Relaxed structures: Fm-3m Au(111) on Fm-3m ZrO2(110)

10 cells of Au(111) on 4 of ZrO2(110), with [1-21] along [001]; the film is strained by +0.9% and −1.1% in the plane and +0.2% along its normal. The learned potential PET-MAD placed the film on the substrate, for up to three pairs of terminations. DFT then relaxed up to 6 Å on each side of the interface, with the rest of the substrate held and the rest of the film rigid, and the same atoms of each slab alone.

The interface (Au50O88Zr44), relaxed in r2SCAN+rVV10:
182
Lattice="0 5.0807 0 -14.3704 0 0 0 0 43.2" pbc="T T F"
O -12.574 1.227 6.506
O -8.981 1.227 6.506
O -5.389 1.227 6.506
O -1.796 1.227 6.506
O -12.575 3.863 6.505
O -8.982 3.863 6.505
O -5.389 3.863 6.505
O -1.797 3.863 6.505
Zr -10.777 5.079 6.769
Zr -7.184 5.079 6.769
Zr -3.592 5.079 6.769
Zr 0.001 5.079 6.769
Zr -12.572 2.539 8.159
Zr -8.98 2.539 8.159
Zr -5.387 2.539 8.159
Zr -1.795 2.539 8.159
O -10.777 1.272 8.342
O -7.184 1.272 8.342
O -3.592 1.272 8.342
O 0.001 1.272 8.342
O -14.369 3.796 8.341
O -10.776 3.796 8.341
O -7.184 3.796 8.341
O -3.591 3.796 8.341
O -12.573 1.271 10.136
O -8.981 1.271 10.136
O -5.388 1.271 10.136
O -1.795 1.271 10.136
O -12.574 3.819 10.136
O -8.981 3.819 10.136
O -5.389 3.819 10.136
O -1.796 3.819 10.136
Zr -10.778 0 10.209
Zr -7.186 0 10.209
Zr -3.593 0 10.209
Zr 0 0 10.209
O -10.778 1.27 11.924
O -7.185 1.27 11.924
O -3.593 1.27 11.924
O 0 1.27 11.924
Zr -12.574 2.54 11.924
Zr -8.982 2.54 11.924
Zr -5.389 2.54 11.924
Zr -1.796 2.54 11.924
O -10.778 3.811 11.924
O -7.185 3.811 11.924
O -3.593 3.811 11.924
O 0 3.811 11.924
Zr -10.778 0 13.721
Zr -7.185 0 13.721
Zr -3.593 0 13.721
Zr 0 0 13.721
O -12.574 1.27 13.721
O -8.982 1.27 13.721
O -5.389 1.27 13.721
O -1.796 1.27 13.721
O -12.574 3.811 13.721
O -8.982 3.811 13.721
O -5.389 3.811 13.721
O -1.796 3.811 13.721
O -10.778 1.27 15.517
O -7.185 1.27 15.517
O -3.593 1.27 15.517
O 0 1.27 15.517
Zr -12.574 2.54 15.517
Zr -8.982 2.54 15.517
Zr -5.389 2.54 15.517
Zr -1.796 2.54 15.517
O -10.778 3.811 15.517
O -7.185 3.811 15.517
O -3.593 3.811 15.517
O 0 3.811 15.517
Zr -10.778 0 17.313
Zr -7.185 0 17.313
Zr -3.593 0 17.313
Zr 0 0 17.313
O -12.574 1.27 17.313
O -8.982 1.27 17.313
O -5.389 1.27 17.313
O -1.796 1.27 17.313
O -12.574 3.811 17.313
O -8.982 3.811 17.313
O -5.389 3.811 17.313
O -1.796 3.811 17.313
O -10.778 1.27 19.11
O -7.185 1.27 19.11
O -3.593 1.27 19.11
O 0 1.27 19.11
Zr -12.574 2.54 19.11
Zr -8.982 2.54 19.11
Zr -5.389 2.54 19.11
Zr -1.796 2.54 19.11
O -10.778 3.811 19.11
O -7.185 3.811 19.11
O -3.593 3.811 19.11
O 0 3.811 19.11
Zr -10.78 0.025 20.849
Zr -7.183 0.025 20.849
Zr -3.591 0.03 20.851
Zr -0.001 0.03 20.851
O -12.586 1.479 20.93
O -8.981 1.485 20.941
O -5.378 1.48 20.931
O -1.796 1.468 20.915
O -12.568 4.024 20.889
O -8.982 4.032 20.873
O -5.395 4.024 20.888
O -1.797 4.01 20.915
O -10.802 1.126 22.709
O -7.162 1.126 22.71
O -3.566 1.136 22.711
O -0.025 1.136 22.712
O -14.348 3.659 22.711
O -10.758 3.653 22.719
O -7.204 3.653 22.718
O -3.615 3.659 22.712
Zr -12.572 2.476 22.871
Zr -8.981 2.467 22.861
Zr -5.391 2.475 22.87
Zr -1.796 2.488 22.863
Zr -14.367 4.993 24.326
Zr -10.773 5.004 24.332
Zr -7.189 5.003 24.332
Zr -3.597 4.995 24.326
O -12.599 1.24 24.531
O -8.983 1.228 24.484
O -5.362 1.24 24.528
O -12.556 3.856 24.521
O -5.408 3.856 24.525
O -1.796 3.866 24.466
O -1.797 1.249 24.572
O -8.98 3.848 24.572
Au -1.78 1.388 27.012
Au -13.289 1.34 27.061
Au -10.418 1.258 27.131
Au -7.515 1.256 27.133
Au -4.641 1.338 27.065
Au -11.822 3.829 27.096
Au -8.965 3.774 27.052
Au -6.109 3.826 27.094
Au -3.235 3.901 27.155
Au -0.327 3.903 27.157
Au -11.849 0.464 29.483
Au -8.966 0.452 29.493
Au -6.083 0.463 29.485
Au -3.211 0.5 29.457
Au -0.35 0.501 29.456
Au -13.272 3.003 29.483
Au -10.398 3.004 29.457
Au -7.534 3.004 29.456
Au -4.66 3.003 29.483
Au -1.781 3.008 29.482
Au -11.84 2.151 31.822
Au -8.966 2.151 31.822
Au -6.092 2.151 31.822
Au -3.218 2.151 31.822
Au -0.344 2.151 31.822
Au -13.277 4.691 31.822
Au -10.403 4.691 31.822
Au -7.529 4.691 31.822
Au -4.655 4.691 31.822
Au -1.781 4.691 31.822
Au -13.277 1.295 34.197
Au -10.403 1.295 34.197
Au -7.529 1.295 34.197
Au -4.655 1.295 34.197
Au -1.78 1.295 34.197
Au -11.84 3.836 34.197
Au -8.966 3.836 34.197
Au -6.092 3.836 34.197
Au -3.217 3.836 34.197
Au -0.343 3.836 34.197
Au -11.838 0.446 36.631
Au -8.964 0.446 36.631
Au -6.09 0.446 36.631
Au -3.216 0.446 36.631
Au -0.342 0.446 36.631
Au -13.275 2.986 36.631
Au -10.401 2.986 36.631
Au -7.527 2.986 36.631
Au -4.653 2.986 36.631
Au -1.779 2.986 36.631

The strained slab of Fm-3m Au(111) alone (Au50), relaxed in r2SCAN+rVV10:
50
Lattice="0 5.0807 0 -14.3704 0 0 0 0 23.04" pbc="T T F"
Au -13.272 1.33 6.783
Au -10.399 1.331 6.783
Au -7.524 1.331 6.783
Au -4.65 1.33 6.784
Au -1.776 1.33 6.784
Au -11.835 3.871 6.783
Au -8.962 3.871 6.783
Au -6.088 3.871 6.784
Au -3.213 3.87 6.784
Au -0.339 3.87 6.784
Au -11.839 0.47 9.179
Au -8.965 0.471 9.179
Au -6.091 0.471 9.179
Au -3.217 0.47 9.179
Au -0.343 0.47 9.179
Au -13.276 3.01 9.179
Au -10.402 3.011 9.179
Au -7.528 3.011 9.179
Au -4.654 3.011 9.179
Au -1.78 3.011 9.179
Au -11.842 2.153 11.527
Au -8.968 2.153 11.527
Au -6.094 2.153 11.527
Au -3.22 2.153 11.527
Au -0.345 2.153 11.527
Au -13.279 4.693 11.527
Au -10.405 4.693 11.527
Au -7.531 4.693 11.527
Au -4.657 4.693 11.527
Au -1.782 4.693 11.527
Au -13.278 1.297 13.902
Au -10.405 1.297 13.902
Au -7.53 1.297 13.902
Au -4.656 1.297 13.902
Au -1.782 1.297 13.902
Au -11.841 3.837 13.902
Au -8.967 3.837 13.902
Au -6.093 3.837 13.902
Au -3.219 3.837 13.902
Au -0.345 3.837 13.902
Au -11.84 0.448 16.335
Au -8.966 0.448 16.335
Au -6.092 0.448 16.335
Au -3.218 0.448 16.335
Au -0.344 0.448 16.335
Au -13.277 2.988 16.335
Au -10.403 2.988 16.335
Au -7.529 2.988 16.335
Au -4.655 2.988 16.335
Au -1.781 2.988 16.335
